Crystal record: KRb3Sr4Bi3As (I4mm)

KRb3Sr4Bi3As was derived from RbSrBi (P4/nmm; itself a constructed crystal) by replacing 25% of the Rb by K in an ordered pattern, then replacing 25% of the Bi by As in an ordered pattern.

How was it computed?
The geometry is from HSE06 (420 eV cutoff) under symmetry constraints. Values from r2SCAN and r2SCAN+SOC follow a separate relaxation.

Computing times, on virtual CPUs of a shared AMD EPYC server
Method | k-points | One run
HSE06 | 3×3×3 | 94 s on 2 CPUs
r2SCAN | 3×3×3 | 70 s on 1 CPU
r2SCAN+SOC | 3×3×3 | 48 s on 4 CPUs
Hartree-Fock+SOC | 2×2×2 | 4.2 min on 8 CPUs
One run is the wall time to compute the 12-atom cell from scratch, at fixed geometry with those k-points, plus any analysis of its bands, orbitals and charges, which differs between methods. Semilocal runs correct the energies, forces and stresses of Hartree-Fock+SOC for a coarse k-mesh, and a single run's time leaves them out.

Where are the atoms?
The crystal is tetragonal (I4mm). Its primitive cell in fractional coordinates:
a, b, c = 8.008, 8.008, 10.272 Å; α, β, γ = 112.94°, 112.94°, 90°
K 0.9484 0.9484 0.3968
Rb 0.4297 0.4297 0.3593
Rb 0.5639 0.0639 0.6279
Rb 0.0639 0.5639 0.6279
Sr 0.0004 0.0004 0.9926
Sr 0.4922 0.4922 0.9926
Sr 0.0004 0.4922 0.9926
Sr 0.4922 0.0004 0.9926
As 0.1616 0.1616 0.8233
Bi 0.6416 0.6416 0.7832
Bi 0.3528 0.8528 0.2057
Bi 0.8528 0.3528 0.2057

What does the calculation predict?
Property | HSE06 | r2SCAN | r2SCAN+SOC
Band gap (eV) | 1.19 | 1.13 | 0.80
Formation energy (eV/atom) | −0.801 | −0.884 | −0.871
Volume per atom (Å³) | 45.80 | 45.64 | 45.62
Harmonic-mean electron mass (m_e) | n/a | 0.199 | 0.191

In HSE06 the gap is indirect. Hartree-Fock typically makes a semiconductor's gap 5.9 eV too wide. Hartree-Fock+SOC in a DFT program disagrees on the band gap, giving 4.84 eV.

What is known of its stability?
At 0 K, HSE06 finds no imaginary vibration at the zone centre, though PBEsol in a DFT program finds a vibration that is very soft or unstable. Its HSE06 energy of mixing from KRb3Sr4Bi4 and KRb3Sr4As4 in the I4mm structure is +8 meV/atom.